Crystal record: Ra2ZnSeO6 (Fm-3m)

This crystal was built from Ra2ZnTeO6 (Fm-3m; itself a constructed crystal) by replacing Te by Se.

The geometry is from r2SCAN (our DFT code, 540 eV cutoff) under symmetry constraints. Values from the hybrid HSE06 (our DFT code), the machine-learned potential PET-MAD-S 1.6 and the hybrid HISS (our DFT code) follow a separate relaxation.

Computing times, on virtual CPUs of a shared AMD EPYC server
Method | k-points | One run
r2SCAN (our DFT code) | 7×7×7 | 33 s on 1 CPU
revTPSS (VASP) | 7×7×7 | not given
M11-L (VASP) | 7×7×7 | not given
HISS (our DFT code) | 7×7×7 | 53 s on 8 CPUs
HSE06 (our DFT code) | 7×7×7 | 49 s on 8 CPUs
PET-MAD-S 1.6 | n/a | under 1 s on 1 CPU
One run is the wall time to compute the 10-atom cell from scratch, at fixed geometry with those k-points, plus any analysis of its bands, orbitals and charges, which differs between methods.

Spin-orbit coupling is left out of the properties listed below, though the crystal holds Ra. HISS is a doubly range-separated hybrid on PBE, with exact exchange only at middle range.

data_Ra2ZnSeO6
_symmetry_space_group_name_H-M 'Fm-3m'
_symmetry_Int_Tables_number 225
_cell_length_a 8.13
_cell_length_b 8.13
_cell_length_c 8.13
_cell_angle_alpha 90
_cell_angle_beta 90
_cell_angle_gamma 90
loop_
_atom_site_label
_atom_site_fract_x
_atom_site_fract_y
_atom_site_fract_z
O1 0 0 0.2718
Zn1 0 0 0
Se1 0 0 0.5
Ra1 0.25 0.25 0.25

Zn has 6 O at 2.21 Å; Se has 6 O at 1.86 Å.

At 0 K, r2SCAN finds no imaginary vibration at the zone centre, though PBEsol in the program VASP finds it unstable against strain.

Property | Method and value
Band gap (eV) | r2SCAN gives 0.00, HSE06 gives 1.09
Formation energy (eV/atom) | r2SCAN gives −1.796, HSE06 gives −1.627
Volume per atom (Å³) | r2SCAN gives 13.43, HSE06 gives 13.31, PET-MAD-S 1.6 gives 13.08, HISS gives 13.10
Harmonic-mean electron mass (m_e) | HSE06 gives 0.177
Highest TO phonon at Γ (cm⁻¹) | r2SCAN gives 586, HSE06 gives 649, PET-MAD-S 1.6 gives 573, HISS gives 691

It has no band gap in r2SCAN.